Relaxed structures from a DFT study of InMe3 adsorbed on TiN(111), with a full layer of NH in the places of the next N

They can include metastable forms and reference structures, such as a clean host or a free molecule. Learned potentials proposed many of the starting structures, and made any amorphous part.

A slab (C3H21InN48O12Ti48), relaxed in r2SCAN+rVV10 with the first 48 atoms held:
133
Lattice="10.3475 0 0 -5.1737 8.9612 0 0 0 31" pbc="T T F"
O 1.725 0 5
O 6.898 0 5
O -0.862 1.494 5
O 4.311 1.494 5
O 1.725 2.987 5
O 6.898 2.987 5
O -0.862 4.481 5
O 4.311 4.481 5
O -3.449 5.974 5
O 1.725 5.974 5
O -0.862 7.468 5
O 4.311 7.468 5
Ti 3.449 0 5.95
Ti 8.623 0 5.95
Ti 0.862 1.494 5.95
Ti 6.036 1.494 5.95
Ti -1.725 2.987 5.95
Ti 3.449 2.987 5.95
Ti 0.862 4.481 5.95
Ti 6.036 4.481 5.95
Ti -1.725 5.974 5.95
Ti 3.449 5.974 5.95
Ti -4.311 7.468 5.95
Ti 0.862 7.468 5.95
N 0 0 7.17
N 5.174 0 7.17
N 2.587 1.494 7.17
N 7.761 1.494 7.17
N 0 2.987 7.17
N 5.174 2.987 7.17
N -2.587 4.481 7.17
N 2.587 4.481 7.17
N 0 5.974 7.17
N 5.174 5.974 7.17
N -2.587 7.468 7.17
N 2.587 7.468 7.17
Ti 1.725 0 8.389
Ti 6.898 0 8.389
Ti -0.862 1.494 8.389
Ti 4.311 1.494 8.389
Ti 1.725 2.987 8.389
Ti 6.898 2.987 8.389
Ti -0.862 4.481 8.389
Ti 4.311 4.481 8.389
Ti -3.449 5.974 8.389
Ti 1.725 5.974 8.389
Ti -0.862 7.468 8.389
Ti 4.311 7.468 8.389
N 3.451 -0.001 9.61
N 0.863 1.494 9.608
N 6.037 1.492 9.612
N -1.724 2.986 9.609
N 3.449 2.989 9.608
N 0.862 4.484 9.612
N 6.035 4.479 9.611
N -1.723 5.973 9.61
N 3.447 5.976 9.613
N -4.312 7.466 9.607
N 0.863 7.469 9.613
N 3.451 8.96 9.613
Ti 2.59 1.5 10.826
Ti 7.76 1.493 10.84
Ti -0.001 2.987 10.828
Ti 5.167 2.988 10.835
Ti 2.591 4.477 10.831
Ti 7.761 4.477 10.831
Ti 0 5.981 10.843
Ti 5.175 5.977 10.831
Ti -2.588 7.465 10.828
Ti 2.581 7.468 10.845
Ti -5.161 8.958 10.835
Ti 0.003 8.96 10.841
N -0.859 1.494 12.046
N 4.314 1.495 12.047
N 1.728 2.988 12.048
N 6.898 2.987 12.048
N -0.861 4.479 12.047
N 6.897 5.973 12.049
N 4.314 7.466 12.05
N -3.445 8.959 12.045
N 4.31 4.479 12.051
N 1.717 5.988 12.063
N -0.855 7.466 12.054
N 1.718 8.956 12.068
Ti -1.75 8.949 13.229
Ti 8.631 0.008 13.279
Ti 0.867 1.496 13.277
Ti 6.058 1.502 13.282
Ti -1.71 2.997 13.288
Ti 3.455 2.977 13.291
Ti 0.868 4.49 13.282
Ti 6.038 4.473 13.281
Ti -1.73 5.98 13.279
Ti 3.453 5.97 13.28
Ti 6.032 7.462 13.295
Ti 0.852 7.493 13.358
N 7.778 1.507 14.328
N -0.01 5.966 14.343
N -2.588 7.467 14.35
N 0.003 0 14.354
N 2.596 1.483 14.352
N 0.007 2.988 14.352
N 5.174 2.979 14.361
N -2.585 4.48 14.351
N 2.588 4.476 14.352
N 5.172 5.97 14.356
N 2.601 7.465 14.358
N 5.207 0.01 14.461
H 4.52 0.397 15.114
H 7.757 1.472 15.341
H 0.013 0.009 15.368
H 2.522 1.486 15.364
H 0.007 2.978 15.367
H 5.178 2.977 15.377
H 2.583 4.439 15.366
H 7.761 4.473 15.366
H -0.028 5.938 15.356
H 5.173 5.945 15.37
H 2.706 7.416 15.367
H -2.571 7.471 15.365
H 1.538 5.896 16.807
H 8.579 0.288 16.886
In 0.672 8.563 16.899
H 3.093 0.118 17.081
H 3.962 1.666 17.112
H 7.646 1.733 17.336
C 7.702 0.646 17.43
H -0.142 5.908 17.385
C 0.814 6.436 17.418
C 3.982 0.629 17.457
H 7.86 0.422 18.489
H 3.913 0.646 18.548
H 1.164 6.407 18.454

A slab (C3H21InN48O12Ti48), relaxed in r2SCAN+rVV10 with the first 48 atoms held:
133
Lattice="10.3475 0 0 -5.1737 8.9612 0 0 0 31" pbc="T T F"
O 1.725 0 5
O 6.898 0 5
O -0.862 1.494 5
O 4.311 1.494 5
O 1.725 2.987 5
O 6.898 2.987 5
O -0.862 4.481 5
O 4.311 4.481 5
O -3.449 5.974 5
O 1.725 5.974 5
O -0.862 7.468 5
O 4.311 7.468 5
Ti 3.449 0 5.95
Ti 8.623 0 5.95
Ti 0.862 1.494 5.95
Ti 6.036 1.494 5.95
Ti -1.725 2.987 5.95
Ti 3.449 2.987 5.95
Ti 0.862 4.481 5.95
Ti 6.036 4.481 5.95
Ti -1.725 5.974 5.95
Ti 3.449 5.974 5.95
Ti -4.311 7.468 5.95
Ti 0.862 7.468 5.95
N 0 0 7.17
N 5.174 0 7.17
N 2.587 1.494 7.17
N 7.761 1.494 7.17
N 0 2.987 7.17
N 5.174 2.987 7.17
N -2.587 4.481 7.17
N 2.587 4.481 7.17
N 0 5.974 7.17
N 5.174 5.974 7.17
N -2.587 7.468 7.17
N 2.587 7.468 7.17
Ti 1.725 0 8.389
Ti 6.898 0 8.389
Ti -0.862 1.494 8.389
Ti 4.311 1.494 8.389
Ti 1.725 2.987 8.389
Ti 6.898 2.987 8.389
Ti -0.862 4.481 8.389
Ti 4.311 4.481 8.389
Ti -3.449 5.974 8.389
Ti 1.725 5.974 8.389
Ti -0.862 7.468 8.389
Ti 4.311 7.468 8.389
N 8.625 0 9.612
N 0.862 1.492 9.612
N 6.036 1.494 9.609
N -1.725 2.988 9.608
N 3.449 2.987 9.608
N 0.862 4.481 9.609
N 6.035 4.483 9.612
N -1.726 5.976 9.612
N 3.451 5.975 9.612
N -4.311 7.468 9.614
N 0.863 7.468 9.608
N -1.726 8.96 9.612
Ti 5.178 -0.001 10.829
Ti 2.587 1.495 10.837
Ti 7.761 1.499 10.829
Ti -0.004 2.991 10.829
Ti 5.17 2.986 10.829
Ti -2.586 4.481 10.835
Ti 2.587 4.477 10.829
Ti 0.004 5.978 10.829
Ti 5.177 5.981 10.846
Ti -2.593 7.469 10.845
Ti 2.586 7.469 10.835
Ti -5.17 8.957 10.845
N 6.897 0.001 12.047
N -0.863 1.495 12.046
N 4.313 1.496 12.047
N 1.725 2.989 12.047
N 6.899 2.986 12.046
N -0.861 4.48 12.047
N 4.311 4.48 12.046
N 1.723 5.975 12.046
N -0.861 7.468 12.046
N -3.454 5.982 12.065
N 4.32 7.468 12.065
N -3.454 8.954 12.066
Ti 3.449 0.016 13.273
Ti 0.875 1.502 13.272
Ti 6.037 1.497 13.278
Ti -1.716 2.98 13.287
Ti 3.458 3.002 13.287
Ti 0.864 4.484 13.278
Ti 6.049 4.481 13.273
Ti -1.724 5.966 13.271
Ti 3.442 5.985 13.273
Ti 0.851 7.471 13.287
Ti 3.441 8.958 13.271
Ti -4.309 7.473 13.368
N 2.594 1.508 14.337
N -2.579 4.469 14.337
N 2.573 7.469 14.337
N -0.005 0.01 14.379
N 5.168 0.001 14.356
N 7.764 1.489 14.355
N 0.003 2.983 14.356
N 5.177 2.993 14.355
N 2.59 4.487 14.356
N -0.006 5.975 14.355
N 5.169 5.966 14.378
N -2.577 7.469 14.379
H 5.184 0.003 15.371
H 10.193 0.243 15.355
H 2.585 1.492 15.35
H 7.737 1.493 15.37
H -0.004 2.999 15.371
H 5.172 2.96 15.37
H 2.563 4.466 15.37
H 7.76 4.466 15.35
H 5.029 5.724 15.354
H 0.011 5.953 15.37
H -2.303 7.454 15.356
H 2.574 7.459 15.35
H 1.378 1.243 17.042
H -2.212 5.655 17.04
H 3.41 6.555 17.048
H 2.928 0.365 17.073
H 6.599 4.755 17.068
In -4.315 7.474 17.106
H 3.391 8.335 17.066
C 1.91 0.389 17.465
C -3.218 5.623 17.462
C 3.882 7.446 17.465
H 1.97 0.533 18.547
H -3.124 5.497 18.544
H 3.727 7.433 18.547

A slab (C3H21InN48O12Ti48), relaxed in r2SCAN+rVV10 with the first 48 atoms held:
133
Lattice="10.3475 0 0 -5.1737 8.9612 0 0 0 31" pbc="T T F"
O 1.725 0 5
O 6.898 0 5
O -0.862 1.494 5
O 4.311 1.494 5
O 1.725 2.987 5
O 6.898 2.987 5
O -0.862 4.481 5
O 4.311 4.481 5
O -3.449 5.974 5
O 1.725 5.974 5
O -0.862 7.468 5
O 4.311 7.468 5
Ti 3.449 0 5.95
Ti 8.623 0 5.95
Ti 0.862 1.494 5.95
Ti 6.036 1.494 5.95
Ti -1.725 2.987 5.95
Ti 3.449 2.987 5.95
Ti 0.862 4.481 5.95
Ti 6.036 4.481 5.95
Ti -1.725 5.974 5.95
Ti 3.449 5.974 5.95
Ti -4.311 7.468 5.95
Ti 0.862 7.468 5.95
N 0 0 7.17
N 5.174 0 7.17
N 2.587 1.494 7.17
N 7.761 1.494 7.17
N 0 2.987 7.17
N 5.174 2.987 7.17
N -2.587 4.481 7.17
N 2.587 4.481 7.17
N 0 5.974 7.17
N 5.174 5.974 7.17
N -2.587 7.468 7.17
N 2.587 7.468 7.17
Ti 1.725 0 8.389
Ti 6.898 0 8.389
Ti -0.862 1.494 8.389
Ti 4.311 1.494 8.389
Ti 1.725 2.987 8.389
Ti 6.898 2.987 8.389
Ti -0.862 4.481 8.389
Ti 4.311 4.481 8.389
Ti -3.449 5.974 8.389
Ti 1.725 5.974 8.389
Ti -0.862 7.468 8.389
Ti 4.311 7.468 8.389
N 8.624 0 9.609
N 0.862 1.493 9.609
N 6.036 1.495 9.61
N -1.726 2.989 9.611
N 3.45 2.987 9.61
N 0.862 4.482 9.609
N 6.037 4.482 9.613
N -1.726 5.974 9.613
N 3.452 5.974 9.611
N -4.311 7.467 9.613
N 0.862 7.467 9.609
N -1.726 8.959 9.611
Ti -0.001 0.003 10.835
Ti 5.174 0 10.83
Ti 2.586 1.494 10.83
Ti 7.761 1.494 10.829
Ti 0.001 2.989 10.828
Ti 5.173 2.986 10.837
Ti -2.588 4.484 10.845
Ti 2.587 4.481 10.829
Ti 0.003 5.975 10.835
Ti 5.178 5.975 10.845
Ti -2.588 7.465 10.846
Ti 2.588 7.47 10.828
N 6.899 0.001 12.047
N -0.862 1.494 12.046
N 4.312 1.494 12.047
N 1.725 2.988 12.047
N 1.725 5.974 12.046
N 1.722 0 12.051
N 6.896 2.988 12.052
N -0.861 4.483 12.051
N 4.313 4.479 12.052
N -3.449 5.974 12.072
N -0.861 7.466 12.052
N 4.312 7.47 12.051
Ti 3.458 0.015 13.272
Ti 0.869 1.492 13.281
Ti 6.044 1.502 13.282
Ti -1.716 2.979 13.269
Ti 3.452 2.998 13.282
Ti 0.857 4.481 13.282
Ti 6.04 4.487 13.309
Ti -1.724 5.979 13.304
Ti 3.438 5.978 13.269
Ti -4.308 7.471 13.303
Ti 0.857 7.474 13.28
Ti 3.452 8.957 13.281
N -0.002 0.005 14.349
N 5.171 2.983 14.349
N 0.006 5.975 14.349
N 5.174 0.002 14.354
N 2.588 1.495 14.354
N 7.763 1.494 14.353
N -0.001 2.987 14.353
N -2.583 4.477 14.368
N 2.586 4.483 14.353
N 5.168 5.974 14.367
N -2.583 7.476 14.365
N 2.587 7.467 14.354
H 5.184 0.011 15.368
H 10.328 0.013 15.363
H 2.591 1.506 15.368
H 7.77 1.46 15.368
H 0.009 2.956 15.368
H 5.156 2.955 15.361
H -2.464 4.275 15.356
H 2.557 4.473 15.368
H 0.022 5.965 15.362
H 4.942 5.98 15.357
H 2.552 7.461 15.368
H -2.495 7.633 15.364
H 4.772 7.712 17.037
H 6.384 3.189 17.069
H 4.826 4.05 17.132
H -0.831 5.079 17.089
H -0.87 6.859 17.065
H -4.045 8.62 17.108
In 6.876 5.912 17.223
C 5.843 4.02 17.525
C -1.313 5.965 17.506
C 5.758 7.76 17.502
H 5.784 3.834 18.601
H -1.114 5.983 18.581
H 5.619 7.911 18.576

A slab (C3H21InN48O12Ti48), relaxed in r2SCAN+rVV10 with the first 48 atoms held:
133
Lattice="10.3475 0 0 -5.1737 8.9612 0 0 0 31" pbc="T T F"
O 1.725 0 5
O 6.898 0 5
O -0.862 1.494 5
O 4.311 1.494 5
O 1.725 2.987 5
O 6.898 2.987 5
O -0.862 4.481 5
O 4.311 4.481 5
O -3.449 5.974 5
O 1.725 5.974 5
O -0.862 7.468 5
O 4.311 7.468 5
Ti 3.449 0 5.95
Ti 8.623 0 5.95
Ti 0.862 1.494 5.95
Ti 6.036 1.494 5.95
Ti -1.725 2.987 5.95
Ti 3.449 2.987 5.95
Ti 0.862 4.481 5.95
Ti 6.036 4.481 5.95
Ti -1.725 5.974 5.95
Ti 3.449 5.974 5.95
Ti -4.311 7.468 5.95
Ti 0.862 7.468 5.95
N 0 0 7.17
N 5.174 0 7.17
N 2.587 1.494 7.17
N 7.761 1.494 7.17
N 0 2.987 7.17
N 5.174 2.987 7.17
N -2.587 4.481 7.17
N 2.587 4.481 7.17
N 0 5.974 7.17
N 5.174 5.974 7.17
N -2.587 7.468 7.17
N 2.587 7.468 7.17
Ti 1.725 0 8.389
Ti 6.898 0 8.389
Ti -0.862 1.494 8.389
Ti 4.311 1.494 8.389
Ti 1.725 2.987 8.389
Ti 6.898 2.987 8.389
Ti -0.862 4.481 8.389
Ti 4.311 4.481 8.389
Ti -3.449 5.974 8.389
Ti 1.725 5.974 8.389
Ti -0.862 7.468 8.389
Ti 4.311 7.468 8.389
N 3.45 0 9.609
N 8.623 0 9.608
N 0.862 1.494 9.609
N 6.036 1.495 9.612
N -1.726 2.988 9.611
N 3.45 2.988 9.612
N 0.862 4.481 9.608
N 6.036 4.481 9.613
N -1.725 5.974 9.612
N 3.45 5.974 9.612
N -4.311 7.467 9.612
N 0.863 7.468 9.61
Ti -0.003 0.004 10.831
Ti 2.587 1.49 10.831
Ti 7.763 1.492 10.834
Ti 0.004 2.99 10.831
Ti 5.176 2.991 10.842
Ti 2.584 4.481 10.834
Ti 7.757 4.481 10.841
Ti 0.005 5.973 10.832
Ti 5.176 5.972 10.841
Ti -2.586 7.471 10.836
Ti 2.587 7.473 10.832
Ti -0.003 8.959 10.832
N 1.726 0.002 12.049
N -0.861 1.492 12.049
N 4.311 1.492 12.047
N 1.723 2.988 12.048
N -0.86 4.481 12.046
N 4.31 7.47 12.046
N 6.896 2.993 12.059
N 4.317 4.481 12.059
N 1.723 5.975 12.051
N 6.895 5.969 12.06
N -0.861 7.47 12.05
N 1.726 8.96 12.05
Ti 3.458 0.014 13.29
Ti 0.864 1.497 13.278
Ti 6.048 1.493 13.273
Ti -1.722 2.982 13.272
Ti 3.444 2.996 13.273
Ti 0.853 4.485 13.29
Ti 6.038 4.485 13.346
Ti -1.724 5.989 13.273
Ti 3.442 5.971 13.273
Ti -4.302 7.476 13.272
Ti 0.864 7.471 13.284
Ti 3.456 8.954 13.29
N 5.177 0.007 14.358
N 2.59 1.499 14.357
N 7.765 1.489 14.35
N -0.005 2.989 14.357
N 5.168 2.986 14.36
N -2.582 4.478 14.359
N 2.58 4.481 14.35
N -0.006 5.974 14.358
N 5.176 5.981 14.359
N -2.583 7.476 14.35
N 2.592 7.463 14.358
N -5.171 8.957 14.357
H 5.072 2.764 15.344
H -2.358 4.493 15.347
H 5.03 6.157 15.347
H 0.001 0.002 15.372
H 2.568 1.486 15.371
H 7.775 1.485 15.365
H 0 2.965 15.372
H 2.572 4.452 15.364
H -0.007 5.973 15.373
H -2.603 7.475 15.365
H 2.575 7.452 15.373
H 0.003 8.951 15.373
H 6.199 1.698 16.996
H 3.543 5.707 16.988
H -2.012 6.003 16.998
H 4.508 2.127 17.328
H -1.537 4.325 17.337
In 6.025 4.467 17.252
H 4.76 6.952 17.34
C 5.547 2.36 17.568
C -2.261 5.109 17.572
C 4.439 5.933 17.568
H 5.702 2.148 18.629
H -2.158 5.352 18.633
H 4.17 5.897 18.627

The free adsorbate (C3H9In), relaxed in r2SCAN+rVV10:
13
C3H9In
In -0.01 0.002 -0.032
C -1.912 1.041 0.036
H -1.855 2.004 -0.472
H -2.178 1.231 1.079
H -2.707 0.446 -0.41
C 0.056 -2.166 -0.055
H -0.9 -2.595 -0.353
H 0.297 -2.531 0.946
H 0.834 -2.523 -0.731
C 1.846 1.126 -0.016
H 2.615 0.624 -0.602
H 1.704 2.136 -0.401
H 2.209 1.205 1.011

A slab (C3H21InN48O12Ti48), relaxed in rev-vdW-DF2 with the first 48 atoms held:
133
Lattice="10.362 0 0 -5.181 8.9737 0 0 0 31.0434" pbc="T T F"
O 1.727 0 5.007
O 6.908 0 5.007
O -0.863 1.496 5.007
O 4.317 1.496 5.007
O 1.727 2.991 5.007
O 6.908 2.991 5.007
O -0.863 4.487 5.007
O 4.317 4.487 5.007
O -3.454 5.982 5.007
O 1.727 5.982 5.007
O -0.863 7.479 5.007
O 4.317 7.479 5.007
Ti 3.454 0 5.958
Ti 8.635 0 5.958
Ti 0.863 1.496 5.958
Ti 6.045 1.496 5.958
Ti -1.727 2.991 5.958
Ti 3.454 2.991 5.958
Ti 0.863 4.487 5.958
Ti 6.045 4.487 5.958
Ti -1.727 5.982 5.958
Ti 3.454 5.982 5.958
Ti -4.317 7.479 5.958
Ti 0.863 7.479 5.958
N 0 0 7.18
N 5.181 0 7.18
N 2.591 1.496 7.18
N 7.772 1.496 7.18
N 0 2.991 7.18
N 5.181 2.991 7.18
N -2.591 4.487 7.18
N 2.591 4.487 7.18
N 0 5.982 7.18
N 5.181 5.982 7.18
N -2.591 7.479 7.18
N 2.591 7.479 7.18
Ti 1.727 0 8.401
Ti 6.908 0 8.401
Ti -0.863 1.496 8.401
Ti 4.317 1.496 8.401
Ti 1.727 2.991 8.401
Ti 6.908 2.991 8.401
Ti -0.863 4.487 8.401
Ti 4.317 4.487 8.401
Ti -3.454 5.982 8.401
Ti 1.727 5.982 8.401
Ti -0.863 7.479 8.401
Ti 4.317 7.479 8.401
N 3.455 0 9.623
N 8.634 0 9.626
N 0.863 1.496 9.622
N 6.045 1.495 9.625
N -1.727 2.991 9.623
N 3.454 2.992 9.621
N 0.864 4.489 9.625
N 6.045 4.487 9.623
N -1.726 5.983 9.624
N 3.453 5.984 9.625
N -4.318 7.478 9.621
N 0.864 7.479 9.626
Ti 0.006 0 10.849
Ti 2.591 1.501 10.844
Ti -0.001 2.992 10.848
Ti 5.178 2.995 10.847
Ti -2.59 4.486 10.848
Ti 2.593 4.486 10.848
Ti 5.183 5.986 10.847
Ti -2.592 7.478 10.847
Ti 5.183 0 10.856
Ti 7.771 1.497 10.855
Ti 0.002 5.987 10.857
Ti 2.588 7.479 10.86
N 1.727 0 12.062
N -0.862 1.497 12.065
N 4.317 1.498 12.061
N 1.728 2.992 12.064
N 6.908 2.993 12.065
N -0.863 4.487 12.065
N 4.318 4.486 12.065
N -3.455 5.983 12.065
N 1.724 5.989 12.075
N -0.859 7.478 12.071
N 4.319 7.478 12.066
N 1.724 8.97 12.08
Ti 8.64 0.009 13.296
Ti 0.864 1.498 13.293
Ti 6.056 1.503 13.294
Ti -1.717 3.002 13.303
Ti 3.458 2.982 13.3
Ti 0.87 4.492 13.297
Ti 6.047 4.484 13.294
Ti -1.73 5.99 13.295
Ti 3.457 5.975 13.292
Ti 6.038 7.476 13.302
Ti -1.741 8.971 13.273
Ti 0.863 7.493 13.354
N 0 0 14.382
N 5.186 0.004 14.4
N 2.595 1.49 14.379
N 7.779 1.506 14.37
N 0.004 2.994 14.382
N 5.181 2.985 14.385
N -2.589 4.489 14.381
N 2.593 4.482 14.378
N -0.006 5.98 14.379
N 5.178 5.98 14.383
N -2.595 7.48 14.377
N 2.6 7.476 14.389
H 0.027 0.012 15.405
H 4.875 0.218 15.352
H 2.56 1.484 15.403
H 7.779 1.495 15.392
H 0.011 2.982 15.406
H 5.183 3.001 15.409
H 2.599 4.439 15.401
H 7.765 4.483 15.405
H -0.032 5.916 15.399
H 5.184 5.96 15.407
H 2.74 7.424 15.401
H -2.603 7.471 15.401
H 8.729 0.025 16.926
H 1.618 5.632 16.963
H 4.277 1.44 17.236
H -1.827 8.877 17.159
In 0.896 8.277 17.412
C 4.197 0.42 17.639
H 7.861 1.45 17.576
H -0.075 5.651 17.551
C 7.983 0.361 17.659
C 0.921 6.101 17.67
H 8.367 0.133 18.665
H 3.984 0.494 18.717
H 1.273 5.889 18.691

A slab (C3H21InN48O12Ti48), relaxed in vdW-DF2 with the first 48 atoms held:
133
Lattice="10.6041 0 0 -5.3021 9.1834 0 0 0 31.7688" pbc="T T F"
O 1.768 0 5.124
O 7.069 0 5.124
O -0.883 1.531 5.124
O 4.418 1.531 5.124
O 1.768 3.061 5.124
O 7.069 3.061 5.124
O -0.883 4.592 5.124
O 4.418 4.592 5.124
O -3.535 6.122 5.124
O 1.768 6.122 5.124
O -0.883 7.653 5.124
O 4.418 7.653 5.124
Ti 3.534 0 6.098
Ti 8.837 0 6.098
Ti 0.883 1.531 6.098
Ti 6.186 1.531 6.098
Ti -1.768 3.061 6.098
Ti 3.534 3.061 6.098
Ti 0.883 4.592 6.098
Ti 6.186 4.592 6.098
Ti -1.768 6.122 6.098
Ti 3.534 6.122 6.098
Ti -4.418 7.653 6.098
Ti 0.883 7.653 6.098
N 0 0 7.348
N 5.302 0 7.348
N 2.651 1.531 7.348
N 7.953 1.531 7.348
N 0 3.061 7.348
N 5.302 3.061 7.348
N -2.651 4.592 7.348
N 2.651 4.592 7.348
N 0 6.122 7.348
N 5.302 6.122 7.348
N -2.651 7.653 7.348
N 2.651 7.653 7.348
Ti 1.768 0 8.597
Ti 7.069 0 8.597
Ti -0.883 1.531 8.597
Ti 4.418 1.531 8.597
Ti 1.768 3.061 8.597
Ti 7.069 3.061 8.597
Ti -0.883 4.592 8.597
Ti 4.418 4.592 8.597
Ti -3.535 6.122 8.597
Ti 1.768 6.122 8.597
Ti -0.883 7.653 8.597
Ti 4.418 7.653 8.597
N 3.535 0 9.847
N 8.836 0 9.849
N 0.883 1.531 9.846
N 6.186 1.531 9.848
N -1.767 3.062 9.847
N 3.535 3.062 9.846
N 0.884 4.593 9.848
N 6.186 4.592 9.847
N -1.767 6.123 9.848
N 3.534 6.123 9.848
N -4.418 7.653 9.846
N 0.884 7.654 9.849
Ti 0.006 0 11.102
Ti 5.304 0 11.106
Ti 2.651 1.536 11.098
Ti 7.953 1.533 11.106
Ti -0.002 3.061 11.1
Ti 5.299 3.065 11.101
Ti -2.65 4.591 11.101
Ti 2.653 4.591 11.101
Ti 0.001 6.126 11.108
Ti 5.305 6.126 11.1
Ti -2.653 7.653 11.1
Ti 2.649 7.654 11.109
N 1.766 0.001 12.343
N -0.882 1.532 12.344
N 4.417 1.534 12.341
N 1.768 3.061 12.345
N 7.069 3.063 12.345
N -0.884 4.591 12.345
N 4.418 4.591 12.345
N -3.535 6.123 12.345
N 1.766 6.124 12.35
N -0.882 7.652 12.347
N 4.421 7.653 12.345
N 1.766 9.182 12.354
Ti 3.525 0 13.593
Ti 8.84 0.008 13.611
Ti 0.884 1.534 13.613
Ti 6.194 1.536 13.613
Ti -1.76 3.071 13.617
Ti 3.538 3.056 13.619
Ti 0.889 4.596 13.611
Ti 6.188 4.591 13.611
Ti -1.768 6.13 13.614
Ti 3.537 6.116 13.607
Ti 0.886 7.66 13.646
Ti 6.18 7.653 13.62
N -0.001 0 14.695
N 5.301 0.003 14.694
N 2.653 1.527 14.694
N 7.957 1.538 14.687
N 0.001 3.063 14.695
N 5.302 3.057 14.698
N -2.65 4.593 14.695
N 2.652 4.589 14.693
N -0.003 6.122 14.695
N 5.3 6.121 14.696
N -2.653 7.655 14.693
N 2.656 7.652 14.698
H 0.012 0.011 15.715
H 5.136 0.091 15.694
H 2.643 1.517 15.713
H 7.975 1.549 15.705
H 0.008 3.057 15.715
H 5.3 3.066 15.718
H 2.645 4.566 15.712
H 7.949 4.59 15.715
H -0.016 6.075 15.712
H 5.302 6.107 15.716
H 2.755 7.604 15.711
H -2.661 7.657 15.713
H 1.91 5.962 17.431
H 9.112 0.108 17.454
H -1.593 9.124 17.626
H 4.574 1.499 17.688
H 8.253 1.591 17.946
H 0.211 5.934 17.971
In 1.149 8.597 18.027
C 4.491 0.507 18.134
C 8.393 0.53 18.157
C 1.198 6.36 18.157
H 8.787 0.421 19.17
H 4.218 0.615 19.186
H 1.524 6.076 19.16
